Relaxed structures: Fd-3m LaPt2(110) on Cmcm La3TaO7(001)

2 cells of LaPt2(110) on 2 of La3TaO7(001), with [001] along [010]; the film is strained by +1.2% and −3.5% in the plane and +1.8% along its normal. The learned potential PET-MAD placed the film on the substrate, for up to three pairs of terminations. DFT then relaxed up to 6 Å on each side of the interface, with the rest of the substrate held and the rest of the film rigid, and the same atoms of each slab alone.

The interface (50 La, 70 O, 40 Pt and 10 Ta atoms), relaxed in r2SCAN+rVV10:
170
Lattice="-4.2081 6.2433 0 -9.2628 -6.2433 0 0 0 46.08" pbc="T T F"
O -7.96 -5.176 6.72
O -8.208 -0.805 6.723
O -1.473 -0.805 6.723
O -5.433 1.067 6.72
O -8.528 2.657 6.689
O -1.793 2.657 6.689
La -8.605 -3.038 6.771
La -9.952 0.588 6.763
La -3.217 0.588 6.763
La -6.077 3.206 6.771
O -6.591 -2.692 8.255
O -11.026 -1.144 8.252
O -4.291 -1.144 8.252
O -4.063 3.551 8.255
Ta -4.654 -3.089 8.521
La -13.363 -0.158 8.457
La -6.628 -0.158 8.457
Ta -2.127 3.154 8.521
O -9.451 -3.385 8.892
O -9.322 1.249 8.887
O -2.587 1.249 8.887
O -6.924 2.858 8.892
La -7.554 -3.319 10.504
O -4.929 -2.681 10.495
O -7.805 -0.982 10.458
La -10.088 -0.487 10.505
La -3.353 -0.487 10.505
O -12.157 0.623 10.463
O -5.421 0.623 10.463
La -5.027 2.925 10.504
O -2.401 3.562 10.495
O -5.278 5.261 10.458
O -9.432 -3.503 12.142
O -9.212 1.186 12.142
O -2.477 1.186 12.142
O -6.905 2.741 12.142
Ta -4.631 -3.122 12.409
La -6.736 0 12.409
La 0 0 12.409
Ta -2.104 3.122 12.409
O -6.566 -2.741 12.675
O -10.994 -1.186 12.675
O -4.259 -1.185 12.675
O -4.039 3.503 12.675
O -8.168 -5.273 14.346
La -8.424 -2.955 14.346
O -8.046 -0.651 14.346
O -1.31 -0.651 14.346
La -10.098 0.456 14.346
La -3.362 0.456 14.346
O -5.641 0.97 14.346
O -8.567 2.717 14.346
O -1.831 2.717 14.346
La -5.897 3.288 14.346
O -6.566 -2.741 16.016
O -10.994 -1.186 16.016
O -4.259 -1.185 16.016
O -4.039 3.503 16.016
Ta -4.631 -3.122 16.283
La -6.736 0 16.283
La 0 0 16.283
Ta -2.104 3.122 16.283
O -9.432 -3.503 16.55
O -9.212 1.186 16.55
O -2.477 1.186 16.55
O -6.905 2.741 16.55
La -7.574 -3.288 18.22
O -4.904 -2.717 18.22
O -7.83 -0.97 18.22
La -10.108 -0.456 18.22
La -3.373 -0.456 18.22
O -12.161 0.651 18.22
O -5.425 0.651 18.22
La -5.047 2.955 18.22
O -2.377 3.527 18.22
O -5.303 5.273 18.22
O -9.175 1.131 19.836
O -2.638 1.237 19.868
O -6.885 2.707 19.872
La -6.77 0.082 20.087
O -9.535 -3.538 20.161
La -13.43 -0.029 20.183
Ta -8.803 3.076 20.205
Ta -2.196 3.134 20.175
O -4.127 3.709 20.321
O -6.555 -2.855 20.418
O -4.239 -1.231 20.433
O -11.015 -1.188 20.468
O -8.025 -0.716 22.034
O -5.647 0.947 22.035
O -8.525 2.552 22.048
O -1.246 -0.483 22.124
La -3.423 0.309 22.066
La -9.992 0.497 22.067
O -2.532 2.684 22.134
La -5.93 3.357 22.143
O -8.053 -5.324 22.193
La -8.158 -3.005 22.229
O -3.543 -1.626 23.444
O -9.845 -3.759 23.804
O -6.189 -2.543 23.808
Ta -11.532 -2.83 23.886
La -6.731 0.002 23.87
O -4.225 3.912 23.898
La -9.261 -6.129 24.044
O -11.086 -0.994 23.994
O -6.703 2.355 24.24
O -9.018 1.138 24.274
Ta -8.635 3.16 24.311
O -2.784 2.423 25.395
Pt -4.262 -0.044 25.847
La -5.187 2.823 25.888
La -9.969 -0.109 26.014
Pt -8.481 -2.667 26.114
Pt -3.882 -2.512 26.88
Pt -8.463 -5.576 27.114
Pt -1.527 -0.853 27.113
Pt -6.179 -3.89 27.23
La -6.515 -0.879 27.385
La -1.706 2.292 27.371
Pt -8.097 1.461 28.478
Pt -3.484 4.578 28.524
Pt -3.682 -0.326 28.651
Pt -8.294 -3.34 28.759
La -6.185 3.535 29.602
La -10.872 0.477 29.721
Pt -8.233 -0.95 30.028
Pt -5.901 0.571 30.006
Pt -3.558 2.132 29.96
La -5.419 -2.589 30.079
Pt -10.544 -2.518 30.051
La -0.843 0.507 30.061
Pt -8.119 1.405 31.345
Pt -8.351 -3.28 31.435
Pt -3.713 -0.165 31.401
Pt -3.519 4.486 31.36
Pt -8.453 -5.628 32.755
Pt -6.144 -4.068 32.755
Pt -3.822 -2.506 32.755
La -9.928 -0.946 32.755
La -6.56 -0.947 32.755
Pt -1.512 -0.946 32.755
La -5.296 2.176 32.755
La -1.929 2.175 32.755
Pt -8.351 -3.287 34.16
Pt -3.72 -0.165 34.16
Pt -8.14 1.396 34.158
Pt -3.509 4.518 34.158
La -5.518 -2.495 35.542
La -0.886 0.626 35.542
Pt -10.57 -2.511 35.582
Pt -8.236 -0.937 35.585
La -10.911 0.508 35.562
Pt -5.939 0.611 35.582
Pt -3.605 2.185 35.585
La -6.28 3.63 35.562
Pt -8.336 -3.311 36.852
Pt -3.704 -0.189 36.852
Pt -7.915 1.067 37.391
Pt -3.284 4.189 37.391
Pt -12.638 0.538 38.101
Pt -10.283 2.127 38.1
Pt -8.007 3.659 38.101
Pt -5.652 5.249 38.1
La -6.421 -1.145 38.744
La -10.046 -0.765 38.734
La -1.79 1.976 38.744
La -5.414 2.356 38.734
Pt -8.491 -3.067 39.458
Pt -3.86 0.055 39.458

The strained slab of Fd-3m LaPt2(110) alone (20 La and 40 Pt atoms), relaxed in r2SCAN+rVV10:
60
Lattice="-4.2081 6.2433 0 -9.2628 -6.2433 0 0 0 26.88" pbc="T T F"
Pt -8.477 -3.232 6.752
Pt -3.848 -0.111 6.751
La -6.399 -1.32 7.472
La -1.767 1.8 7.468
La -9.98 -1.003 7.688
La -5.35 2.12 7.684
Pt -12.638 0.413 8.104
Pt -10.298 1.992 8.104
Pt -8.007 3.536 8.103
Pt -5.666 5.114 8.103
Pt -7.926 0.946 8.776
Pt -3.294 4.064 8.773
Pt -8.332 -3.451 9.388
Pt -3.7 -0.328 9.387
Pt -10.599 -2.608 10.594
La -5.547 -2.585 10.642
Pt -8.262 -1.033 10.594
Pt -5.967 0.513 10.594
La -0.916 0.537 10.641
Pt -3.632 2.089 10.595
La -10.961 0.451 10.69
La -6.329 3.572 10.688
Pt -8.187 1.331 11.977
Pt -3.556 4.453 11.977
Pt -8.422 -3.317 12.099
Pt -3.79 -0.196 12.098
Pt -8.49 -5.708 13.428
Pt -6.181 -4.148 13.427
Pt -3.858 -2.586 13.428
La -9.965 -1.026 13.427
La -6.597 -1.027 13.428
Pt -1.549 -1.026 13.427
La -5.333 2.096 13.427
La -1.966 2.095 13.428
Pt -8.388 -3.366 14.832
Pt -3.757 -0.245 14.832
Pt -8.177 1.316 14.831
Pt -3.545 4.438 14.831
La -5.555 -2.575 16.214
La -10.948 0.428 16.234
La -0.923 0.546 16.214
La -6.316 3.55 16.234
Pt -10.607 -2.591 16.254
Pt -8.273 -1.017 16.257
Pt -5.976 0.531 16.254
Pt -3.642 2.105 16.257
Pt -8.373 -3.39 17.524
Pt -3.741 -0.269 17.524
Pt -7.952 0.987 18.063
Pt -3.321 4.109 18.063
Pt -12.675 0.458 18.773
Pt -10.32 2.047 18.772
Pt -8.044 3.58 18.773
Pt -5.689 5.169 18.772
La -6.458 -1.225 19.416
La -10.082 -0.845 19.406
La -1.826 1.896 19.416
La -5.451 2.276 19.406
Pt -8.528 -3.147 20.13
Pt -3.897 -0.025 20.13

The interface (50 La, 70 O, 40 Pt and 10 Ta atoms), relaxed in r2SCAN+rVV10:
170
Lattice="-4.2081 6.2433 0 -9.2628 -6.2433 0 0 0 46.08" pbc="T T F"
O -8.528 2.657 6.841
O -1.793 2.657 6.841
O -7.96 -5.176 6.873
La -8.605 -3.038 6.924
O -8.208 -0.805 6.875
O -1.473 -0.805 6.875
La -9.952 0.588 6.915
La -3.217 0.588 6.915
O -5.433 1.067 6.873
La -6.077 3.206 6.924
O -6.591 -2.692 8.407
O -11.026 -1.144 8.404
O -4.291 -1.144 8.404
O -4.063 3.551 8.407
La -13.363 -0.158 8.609
La -6.628 -0.158 8.609
Ta -4.654 -3.089 8.673
Ta -2.127 3.154 8.673
O -9.451 -3.385 9.045
O -9.322 1.249 9.04
O -2.587 1.249 9.04
O -6.924 2.858 9.045
O -4.929 -2.681 10.647
O -7.805 -0.982 10.611
O -12.157 0.623 10.615
O -5.421 0.623 10.615
O -2.401 3.562 10.647
O -5.278 5.261 10.611
La -7.554 -3.319 10.656
La -10.088 -0.487 10.658
La -3.353 -0.487 10.658
La -5.027 2.925 10.656
O -9.432 -3.503 12.294
O -9.212 1.186 12.294
O -2.477 1.186 12.294
O -6.905 2.741 12.294
Ta -4.631 -3.122 12.561
La -6.736 0 12.561
La 0 0 12.561
Ta -2.104 3.122 12.561
O -6.566 -2.741 12.828
O -10.994 -1.186 12.828
O -4.259 -1.185 12.828
O -4.039 3.503 12.828
O -8.168 -5.273 14.498
La -8.424 -2.955 14.498
O -8.046 -0.651 14.498
O -1.31 -0.651 14.498
La -10.098 0.456 14.498
La -3.362 0.456 14.498
O -5.641 0.97 14.498
O -8.567 2.717 14.498
O -1.831 2.717 14.498
La -5.897 3.288 14.498
O -6.566 -2.741 16.169
O -10.994 -1.186 16.169
O -4.259 -1.185 16.169
O -4.039 3.503 16.169
Ta -4.631 -3.122 16.436
La -6.736 0 16.436
La 0 0 16.436
Ta -2.104 3.122 16.436
O -9.432 -3.503 16.702
O -9.212 1.186 16.702
O -2.477 1.186 16.702
O -6.905 2.741 16.702
La -7.574 -3.288 18.373
O -4.904 -2.717 18.373
O -7.83 -0.97 18.373
La -10.108 -0.456 18.373
La -3.373 -0.456 18.373
O -12.161 0.651 18.373
O -5.425 0.651 18.373
La -5.047 2.955 18.373
O -2.377 3.527 18.373
O -5.303 5.273 18.373
O -9.419 -3.528 20.01
O -2.468 1.161 19.979
O -9.211 1.19 20.094
O -6.912 2.715 20.087
La -9.334 -6.099 20.233
Ta -4.686 -3.107 20.27
La -6.768 0.06 20.323
Ta -11.36 -3.117 20.371
O -6.553 -2.707 20.588
O -10.942 -1.215 20.595
O -4.219 -1.219 20.632
O -4.063 3.391 20.652
O -8.122 -5.312 22.155
O -1.361 -0.671 22.177
O -7.945 -0.553 22.242
La -3.361 0.62 22.227
O -1.798 2.588 22.192
La -5.975 3.314 22.193
La -8.514 -2.89 22.297
O -8.557 2.694 22.275
La -10.084 0.336 22.352
O -5.66 1.094 22.377
O -10.233 -1.618 23.597
O -4.446 -0.951 23.947
La -0.089 0.079 23.934
Ta -4.797 -2.908 23.993
O -6.689 -2.444 24.011
La -6.679 -0.082 24.269
O -9.112 -3.921 24.36
O -2.296 1.171 24.358
Ta -11.044 -3.098 24.575
O -3.483 4.075 24.593
O -9.508 1.648 24.767
O -7.261 3.212 24.791
La -3.078 -0.599 25.991
La -7.528 -3.773 26.123
Pt -10.234 -2.554 26.922
La -8.114 2.02 26.94
Pt -5.494 0.479 27.046
Pt -7.823 -1.089 27.069
La -3.694 4.914 27.052
Pt -3.165 2.007 27.182
Pt -5.436 -2.055 27.981
Pt -10.005 -5.049 28.085
Pt -10.021 -0.351 28.341
Pt -5.426 2.792 28.341
La -8.273 -2.823 29.598
La -3.677 0.289 29.596
Pt -9.855 2.001 29.65
Pt -12.181 0.423 29.685
Pt -7.573 3.551 29.683
Pt -5.235 5.141 29.668
La -7.137 0.394 29.772
La -2.452 3.505 29.816
Pt -5.569 -1.884 31.061
Pt -9.976 -0.307 31.105
Pt -0.924 1.221 31.079
Pt -5.355 2.807 31.107
La -7.346 -4.227 32.464
Pt -10.079 -2.666 32.465
Pt -7.77 -1.106 32.464
La -2.715 -1.106 32.464
Pt -5.448 0.456 32.465
La -8.187 2.015 32.464
Pt -3.139 2.016 32.464
La -3.555 5.137 32.464
Pt -5.558 -1.886 33.868
Pt -9.978 -0.325 33.869
Pt -0.927 1.236 33.868
Pt -5.346 2.797 33.869
Pt -12.188 0.455 35.22
Pt -9.868 2.018 35.221
Pt -7.557 3.576 35.22
Pt -5.237 5.139 35.221
La -8.347 -2.746 35.362
La -3.716 0.375 35.362
La -7.187 0.53 35.358
La -2.556 3.652 35.358
Pt -5.54 -1.915 36.592
Pt -9.996 -0.298 36.582
Pt -0.909 1.207 36.592
Pt -5.364 2.824 36.582
Pt -10.083 -2.66 37.943
Pt -7.77 -1.1 37.944
Pt -5.452 0.462 37.943
Pt -3.138 2.022 37.944
La -8.044 1.814 38.849
La -3.412 4.935 38.849
La -7.501 -3.992 38.887
La -2.869 -0.871 38.887
Pt -5.444 -2.042 39.22
Pt -10.099 -0.137 39.208
Pt -0.813 1.08 39.22
Pt -5.467 2.985 39.208

The strained slab of Fd-3m LaPt2(110) alone (20 La and 40 Pt atoms), relaxed in r2SCAN+rVV10:
60
Lattice="-4.2081 6.2433 0 -9.2628 -6.2433 0 0 0 25.6" pbc="T T F"
La -7.474 -4.03 6.608
La -2.842 -0.908 6.61
La -8.082 1.869 6.618
La -3.452 4.99 6.619
Pt -10.093 -2.644 7.094
Pt -7.776 -1.088 7.094
Pt -5.462 0.477 7.095
Pt -3.143 2.033 7.096
Pt -5.404 -2.102 7.796
Pt -10.147 -0.06 7.776
Pt -0.771 1.021 7.797
Pt -5.515 3.061 7.778
Pt -12.187 0.474 9.453
Pt -9.868 2.031 9.453
Pt -7.557 3.597 9.453
Pt -5.238 5.154 9.452
La -8.376 -2.684 9.595
La -3.745 0.439 9.597
La -7.158 0.506 9.597
La -2.525 3.628 9.597
Pt -5.545 -1.892 10.906
Pt -9.994 -0.287 10.906
Pt -0.913 1.23 10.906
Pt -5.363 2.835 10.905
La -7.347 -4.211 12.295
Pt -10.08 -2.65 12.295
Pt -7.771 -1.09 12.295
La -2.715 -1.09 12.295
Pt -5.448 0.472 12.295
La -8.187 2.031 12.295
Pt -3.139 2.032 12.295
La -3.556 5.153 12.295
Pt -5.559 -1.869 13.698
Pt -9.978 -0.309 13.7
Pt -0.927 1.252 13.698
Pt -5.347 2.813 13.7
Pt -12.189 0.471 15.051
Pt -9.869 2.034 15.052
Pt -7.557 3.593 15.051
Pt -5.237 5.156 15.052
La -8.348 -2.73 15.193
La -3.716 0.391 15.193
La -7.188 0.546 15.189
La -2.556 3.668 15.189
Pt -5.541 -1.898 16.422
Pt -9.996 -0.282 16.413
Pt -0.909 1.223 16.422
Pt -5.365 2.84 16.413
Pt -10.084 -2.644 17.774
Pt -7.77 -1.084 17.775
Pt -5.452 0.478 17.774
Pt -3.139 2.038 17.775
La -7.501 -3.976 18.718
La -2.87 -0.854 18.718
La -8.044 1.83 18.68
La -3.413 4.951 18.68
Pt -10.099 -0.121 19.039
Pt -5.468 3.001 19.039
Pt -5.445 -2.026 19.051
Pt -0.814 1.096 19.051

The interface (50 La, 70 O, 40 Pt and 10 Ta atoms), relaxed in r2SCAN+rVV10:
170
Lattice="-4.2081 6.2433 0 -9.2628 -6.2433 0 0 0 46.08" pbc="T T F"
O -7.96 -5.176 7.145
O -8.208 -0.805 7.148
O -1.473 -0.805 7.148
O -5.433 1.067 7.145
O -8.528 2.657 7.114
O -1.793 2.657 7.114
La -8.605 -3.038 7.196
La -9.952 0.588 7.188
La -3.217 0.588 7.188
La -6.077 3.206 7.196
O -6.591 -2.692 8.68
O -11.026 -1.144 8.677
O -4.291 -1.144 8.677
O -4.063 3.551 8.68
Ta -4.654 -3.089 8.946
La -13.363 -0.158 8.882
La -6.628 -0.158 8.882
Ta -2.127 3.154 8.946
O -9.451 -3.385 9.317
O -9.322 1.249 9.312
O -2.587 1.249 9.312
O -6.924 2.858 9.317
La -7.554 -3.319 10.929
O -4.929 -2.681 10.919
O -7.805 -0.982 10.883
La -10.088 -0.487 10.93
La -3.353 -0.487 10.93
O -12.157 0.623 10.888
O -5.421 0.623 10.888
La -5.027 2.925 10.929
O -2.401 3.562 10.919
O -5.278 5.261 10.883
O -9.432 -3.503 12.567
O -9.212 1.186 12.567
O -2.477 1.186 12.567
O -6.905 2.741 12.567
Ta -4.631 -3.122 12.834
La -6.736 0 12.834
La 0 0 12.834
Ta -2.104 3.122 12.834
O -6.566 -2.741 13.1
O -10.994 -1.186 13.1
O -4.259 -1.185 13.1
O -4.039 3.503 13.1
O -8.168 -5.273 14.771
La -8.424 -2.955 14.771
O -8.046 -0.651 14.771
O -1.31 -0.651 14.771
La -10.098 0.456 14.771
La -3.362 0.456 14.771
O -5.641 0.97 14.771
O -8.567 2.717 14.771
O -1.831 2.717 14.771
La -5.897 3.288 14.771
O -6.566 -2.741 16.441
O -10.994 -1.186 16.441
O -4.259 -1.185 16.441
O -4.039 3.503 16.441
Ta -4.631 -3.122 16.708
La -6.736 0 16.708
La 0 0 16.708
Ta -2.104 3.122 16.708
O -9.432 -3.503 16.975
O -9.212 1.186 16.975
O -2.477 1.186 16.975
O -6.905 2.741 16.975
La -7.574 -3.288 18.645
O -4.904 -2.717 18.645
O -7.83 -0.97 18.645
La -10.108 -0.456 18.645
La -3.373 -0.456 18.645
O -12.161 0.651 18.645
O -5.425 0.651 18.645
La -5.047 2.955 18.645
O -2.377 3.527 18.645
O -5.303 5.273 18.645
O -9.466 -3.518 20.339
O -9.154 1.155 20.292
O -6.883 2.729 20.342
O -2.556 1.211 20.359
La -6.77 0.115 20.512
Ta -8.809 3.13 20.626
Ta -2.151 3.126 20.588
La -4.192 6.174 20.584
O -11.015 -1.17 20.838
O -4.065 3.585 20.842
O -6.553 -2.869 20.851
O -4.248 -1.202 20.872
La -8.361 -3.014 22.445
O -8.079 -0.725 22.371
La -10.069 0.474 22.46
O -5.654 0.982 22.504
O -8.573 2.643 22.527
O -1.928 2.793 22.541
O -8.139 -5.362 22.557
O -1.282 -0.56 22.566
La -3.371 0.469 22.625
La -5.992 3.353 22.695
O -3.783 -1.505 23.941
O -6.418 -2.578 24.243
La -6.843 -0.046 24.212
O -4.031 3.691 24.167
La -9.28 -6.151 24.419
O -9.413 -3.557 24.458
Ta -11.38 -3.017 24.453
O -9.07 1.13 24.487
Ta -4.629 -3.084 24.577
O -11.048 -1.132 24.702
O -6.841 2.43 24.791
O -2.406 1.295 24.868
Pt -4.746 -0.542 26.448
Pt -4.128 3.919 26.403
Pt -9.296 -3.621 26.537
Pt -8.863 0.746 26.54
La -6.245 2.033 26.969
La -10.772 -1.186 27.188
La -2.713 1.407 27.233
Pt -4.64 -2.984 27.595
La -7.26 -1.534 27.599
Pt -9.246 -6.12 27.805
Pt -6.947 -4.517 27.844
Pt -2.291 -1.419 27.801
Pt -9.216 -3.773 29.138
Pt -8.849 0.917 29.145
Pt -4.196 3.956 29.057
Pt -4.538 -0.752 29.179
La -11.713 0.049 30.417
La -1.702 0.131 30.427
La -7.028 3.143 30.36
Pt -11.342 -3.007 30.512
La -6.284 -3.03 30.501
Pt -9.016 -1.453 30.473
Pt -6.701 0.083 30.529
Pt -4.369 1.648 30.475
Pt -9.128 -3.796 31.871
Pt -4.497 -0.675 31.871
Pt -8.916 0.886 31.872
Pt -4.285 4.008 31.872
Pt -9.229 -6.138 33.275
Pt -6.92 -4.578 33.275
Pt -4.598 -3.016 33.275
La -10.704 -1.456 33.275
La -7.337 -1.457 33.275
Pt -2.289 -1.456 33.275
La -6.073 1.666 33.275
La -2.705 1.665 33.275
Pt -9.141 -3.779 34.675
Pt -4.509 -0.658 34.675
Pt -8.903 0.866 34.669
Pt -4.272 3.988 34.669
La -6.309 -2.974 35.996
La -11.725 0.062 35.996
La -1.677 0.147 35.996
La -7.094 3.184 35.996
Pt -11.338 -3.013 36.12
Pt -9.015 -1.456 36.12
Pt -6.707 0.109 36.12
Pt -4.384 1.666 36.12
Pt -9.307 -3.531 37.84
Pt -4.676 -0.409 37.84
Pt -8.743 0.63 37.831
Pt -4.112 3.751 37.831
Pt -9.232 -6.136 38.484
Pt -6.92 -4.577 38.485
Pt -4.601 -3.014 38.484
Pt -2.289 -1.455 38.485
La -7.236 -1.603 39.01
La -10.816 -1.285 39.026
La -2.604 1.518 39.01
La -6.184 1.836 39.026

The strained slab of Fd-3m LaPt2(110) alone (20 La and 40 Pt atoms), relaxed in r2SCAN+rVV10:
60
Lattice="-4.2081 6.2433 0 -9.2628 -6.2433 0 0 0 26.88" pbc="T T F"
La -6.959 -2.006 6.927
La -2.327 1.115 6.921
Pt -9.082 -3.854 7.328
Pt -4.45 -0.732 7.328
Pt -8.558 0.366 7.553
Pt -3.926 3.487 7.553
La -10.577 -1.637 8.406
La -5.944 1.486 8.406
Pt -13.362 -0.019 8.633
Pt -11.03 1.552 8.634
Pt -8.73 3.103 8.633
Pt -6.399 4.674 8.633
Pt -9.059 -3.886 10.03
Pt -4.429 -0.765 10.03
Pt -8.887 0.855 10.109
Pt -4.257 3.977 10.109
La -6.362 -2.893 11.069
La -1.732 0.231 11.065
Pt -11.3 -3.029 11.422
Pt -9.014 -1.488 11.423
La -11.722 0.061 11.373
Pt -6.669 0.092 11.423
Pt -4.383 1.634 11.422
La -7.089 3.184 11.373
Pt -9.096 -3.833 12.78
Pt -4.464 -0.711 12.78
Pt -8.884 0.85 12.782
Pt -4.253 3.971 12.782
Pt -9.197 -6.174 14.184
Pt -6.888 -4.614 14.184
Pt -4.566 -3.053 14.184
La -10.672 -1.492 14.184
La -7.305 -1.493 14.184
Pt -2.257 -1.492 14.184
La -6.041 1.63 14.184
La -2.673 1.628 14.184
Pt -9.108 -3.816 15.584
Pt -4.477 -0.694 15.584
Pt -8.871 0.83 15.579
Pt -4.24 3.952 15.579
La -6.277 -3.011 16.905
La -11.693 0.026 16.906
La -1.645 0.111 16.905
La -7.061 3.147 16.906
Pt -11.306 -3.049 17.029
Pt -8.983 -1.492 17.03
Pt -6.674 0.072 17.029
Pt -4.352 1.63 17.03
Pt -9.275 -3.567 18.749
Pt -4.644 -0.446 18.749
Pt -8.711 0.593 18.741
Pt -4.08 3.715 18.741
Pt -9.2 -6.172 19.393
Pt -6.888 -4.613 19.394
Pt -4.569 -3.05 19.393
Pt -2.257 -1.492 19.394
La -7.204 -1.64 19.919
La -10.783 -1.321 19.935
La -2.572 1.482 19.919
La -6.152 1.8 19.935
